Relaxed surfaces of Cu3PO4 (P-3m1)

Miller indices refer to the conventional cell with roughly a = 6.3 Å, c = 5.2 Å. A slab's termination, or an adsorbate's site, needn't be the most stable one. Unless it was free, the lattice is the bulk crystal's, which may come from another functional.

A (0001) slab (12 Cu, 16 O and 4 P atoms), relaxed in r2SCAN:
32
Lattice="6.3083 0 0 -3.1542 5.4631 0 0 0 22.577" pbc="T T F"
O -0.002 2.194 5.819
O -1.259 4.367 5.811
O 1.251 4.369 5.806
Cu 1.239 0.718 6.209
Cu 5.059 0.719 6.223
Cu 3.146 4.021 6.208
P -0.002 3.645 6.363
O 3.162 1.82 6.882
O 0.001 3.653 7.908
P 3.157 1.828 8.419
Cu -0.001 1.477 8.637
Cu -1.896 4.746 8.635
Cu 1.88 4.74 8.619
O 1.911 1.111 8.987
O 4.4 1.112 8.997
O 3.155 3.269 8.98
O 0 2.211 11.085
O -1.241 4.368 11.08
O 1.249 4.368 11.088
Cu 1.275 0.741 11.437
Cu 5.055 0.731 11.441
Cu 3.161 3.998 11.448
P 0.002 3.649 11.652
O 3.146 1.826 12.166
O -0.002 3.646 13.19
P 3.144 1.817 13.711
Cu -0.012 1.435 13.847
Cu -1.928 4.74 13.852
Cu 1.891 4.734 13.868
O 1.889 1.088 14.255
O 4.399 1.092 14.261
O 3.144 3.264 14.269

A (0001) slab with H2O added as an adsorbate (12 Cu, 2 H, 17 O and 4 P atoms), relaxed in r2SCAN with the first 9 atoms held:
35
Lattice="6.3083 0 0 -3.1542 5.4631 0 0 0 22.577" pbc="T T F"
O -0.002 2.194 5.819
O -1.259 4.367 5.811
O 1.251 4.369 5.806
Cu 1.239 0.718 6.209
Cu 5.059 0.719 6.223
Cu 3.146 4.021 6.208
P -0.002 3.645 6.363
O 3.162 1.82 6.882
O 0.001 3.653 7.908
P 3.158 1.81 8.418
Cu -0.002 1.475 8.589
Cu -1.913 4.717 8.652
Cu 1.885 4.699 8.681
O 1.915 1.074 8.974
O 4.396 1.074 8.982
O 3.159 3.237 9.004
O -0.009 2.301 10.879
Cu 1.25 0.813 11.243
O 1.236 4.429 11.227
Cu 5.014 0.841 11.278
O -1.261 4.414 11.358
P 0.01 3.616 11.721
Cu 3.127 4.148 11.751
O 3.22 1.907 12.175
O 0.114 3.272 13.207
Cu 0.013 0.967 13.466
P 3.147 1.611 13.68
O 1.912 0.705 13.971
Cu 1.901 4.431 14.114
O 4.419 0.845 14.182
O 3.002 2.898 14.516
Cu -1.102 4.564 14.883
H -0.587 2.401 15.848
H 4.227 2.787 15.753
O -1.208 3.099 16.097

A (0001) slab with H2O added as an adsorbate (12 Cu, 2 H, 17 O and 4 P atoms), relaxed in r2SCAN with the first 9 atoms held:
35
Lattice="6.3083 0 0 -3.1542 5.4631 0 0 0 22.577" pbc="T T F"
O -0.002 2.194 5.819
O -1.259 4.367 5.811
O 1.251 4.369 5.806
Cu 1.239 0.718 6.209
Cu 5.059 0.719 6.223
Cu 3.146 4.021 6.208
P -0.002 3.645 6.363
O 3.162 1.82 6.882
O 0.001 3.653 7.908
P 3.153 1.82 8.418
Cu -0.011 1.467 8.562
Cu -1.906 4.72 8.675
Cu 1.881 4.707 8.682
O 1.907 1.089 8.976
O 4.388 1.083 8.994
O 3.155 3.247 8.997
O -0.019 2.333 10.871
O 1.264 4.447 11.181
O -1.262 4.462 11.2
Cu 1.307 0.923 11.252
Cu 4.97 0.917 11.272
P -0.003 3.683 11.651
Cu 3.158 4.335 11.852
O 3.136 1.706 12.212
O 0.018 3.419 13.16
Cu -0.027 1.028 13.437
P 3.081 1.56 13.743
Cu 1.816 4.472 14.035
O 1.838 0.775 14.211
Cu -1.957 4.391 14.206
O 4.369 0.868 14.288
O 3 2.962 14.42
H -1.298 2.487 15.809
H -0.03 3.331 15.937
O -0.991 3.389 15.976

A (0001) slab with NH3 added as an adsorbate (12 Cu, 3 H, 1 N, 16 O and 4 P atoms), relaxed in r2SCAN with the first 9 atoms held:
36
Lattice="6.3083 0 0 -3.1542 5.4631 0 0 0 22.577" pbc="T T F"
O -0.002 2.194 5.819
O -1.259 4.367 5.811
O 1.251 4.369 5.806
Cu 1.239 0.718 6.209
Cu 5.059 0.719 6.223
Cu 3.146 4.021 6.208
P -0.002 3.645 6.363
O 3.162 1.82 6.882
O 0.001 3.653 7.908
P 3.168 1.818 8.419
Cu 0.012 1.471 8.618
Cu -1.897 4.739 8.623
Cu 1.886 4.716 8.638
O 1.925 1.095 8.989
O 4.412 1.096 8.98
O 3.173 3.254 8.991
O -0.012 2.225 10.986
O 1.244 4.373 11.028
O -1.247 4.381 11.229
Cu 1.259 0.77 11.381
Cu 5.027 0.754 11.42
Cu 3.137 4.017 11.484
P 0.032 3.63 11.647
O 3.194 1.805 12.2
O 0.174 3.511 13.167
Cu 0.059 1.314 13.65
P 3.18 1.77 13.745
Cu 1.969 4.704 13.763
O 1.934 1.034 14.281
O 4.45 1.059 14.296
O 3.129 3.196 14.34
Cu -1.88 4.669 14.335
H 0.264 3.912 15.739
H -0.944 2.824 15.918
N -0.726 3.816 15.945
H -0.875 4.149 16.89

A (0001) slab with NH3 added as an adsorbate (12 Cu, 3 H, 1 N, 16 O and 4 P atoms), relaxed in r2SCAN with the first 9 atoms held:
36
Lattice="6.3083 0 0 -3.1542 5.4631 0 0 0 22.577" pbc="T T F"
O -0.002 2.194 5.819
O -1.259 4.367 5.811
O 1.251 4.369 5.806
Cu 1.239 0.718 6.209
Cu 5.059 0.719 6.223
Cu 3.146 4.021 6.208
P -0.002 3.645 6.363
O 3.162 1.82 6.882
O 0.001 3.653 7.908
P 3.16 1.83 8.418
Cu 1.882 4.746 8.565
Cu 0.025 1.488 8.688
Cu -1.881 4.761 8.672
O 1.926 1.115 8.999
O 4.417 1.131 8.993
O 3.17 3.275 8.976
O 1.126 4.321 10.864
O -0.061 2.148 11.189
O -1.339 4.323 11.212
Cu 4.852 0.708 11.275
Cu 3.012 3.873 11.254
P -0.028 3.629 11.653
Cu 0.993 0.562 11.876
O 3.208 1.882 12.224
O 0.226 3.745 13.159
Cu 2.251 4.981 13.434
P 3.324 2.019 13.754
Cu 0.183 1.646 14.038
O 3.378 3.491 14.21
O 4.58 1.265 14.288
Cu -1.621 4.953 14.279
O 2.076 1.403 14.453
H 0.207 3.613 15.762
N -0.316 4.467 15.935
H 0.356 5.231 15.921
H -0.701 4.407 16.87

A (0001) slab with NH3 added as an adsorbate (12 Cu, 3 H, 1 N, 16 O and 4 P atoms), relaxed in r2SCAN with the first 9 atoms held:
36
Lattice="6.3083 0 0 -3.1542 5.4631 0 0 0 22.577" pbc="T T F"
O -0.002 2.194 5.819
O -1.259 4.367 5.811
O 1.251 4.369 5.806
Cu 1.239 0.718 6.209
Cu 5.059 0.719 6.223
Cu 3.146 4.021 6.208
P -0.002 3.645 6.363
O 3.162 1.82 6.882
O 0.001 3.653 7.908
P 3.162 1.811 8.418
Cu 0.003 1.474 8.58
Cu -1.91 4.717 8.654
Cu 1.887 4.699 8.684
O 1.921 1.073 8.98
O 4.4 1.076 8.982
O 3.162 3.237 9.003
O -0.006 2.339 10.838
Cu 1.305 0.884 11.239
O 1.249 4.463 11.206
Cu 5.008 0.901 11.286
O -1.257 4.444 11.352
P 0.021 3.646 11.693
Cu 3.139 4.237 11.747
O 3.164 1.84 12.192
O 0.133 3.283 13.171
Cu 0.072 1.045 13.404
P 3.131 1.676 13.724
O 1.924 0.765 14.145
Cu 1.934 4.564 14.097
O 4.436 0.954 14.233
O 3.01 3.025 14.445
Cu -0.906 4.562 14.947
H -1.153 2.261 15.59
H 0.401 2.705 15.865
N -0.566 3.002 15.984
H -0.752 3.065 16.977

A (0001) slab with NH3 added as an adsorbate (12 Cu, 3 H, 1 N, 16 O and 4 P atoms), relaxed in r2SCAN with the first 9 atoms held:
36
Lattice="6.3083 0 0 -3.1542 5.4631 0 0 0 22.577" pbc="T T F"
O -0.002 2.194 5.819
O -1.259 4.367 5.811
O 1.251 4.369 5.806
Cu 1.239 0.718 6.209
Cu 5.059 0.719 6.223
Cu 3.146 4.021 6.208
P -0.002 3.645 6.363
O 3.162 1.82 6.882
O 0.001 3.653 7.908
P 3.153 1.822 8.418
Cu -0.011 1.47 8.566
Cu -1.905 4.724 8.673
Cu 1.882 4.71 8.677
O 1.907 1.093 8.977
O 4.388 1.085 8.994
O 3.156 3.25 8.995
O -0.022 2.329 10.883
Cu 1.297 0.906 11.247
O 1.264 4.446 11.181
O -1.259 4.465 11.197
Cu 4.979 0.895 11.269
P -0.003 3.685 11.652
Cu 3.164 4.292 11.884
O 3.133 1.772 12.218
O 0.017 3.433 13.162
Cu -0.032 0.988 13.433
P 3.071 1.574 13.744
Cu 1.817 4.463 14.039
O 1.823 0.779 14.186
O 4.353 0.86 14.273
Cu -1.934 4.36 14.256
O 2.973 2.951 14.469
H 0.105 3.379 15.716
N -0.872 3.524 15.955
H -1.289 2.604 16.056
H -0.901 3.989 16.854
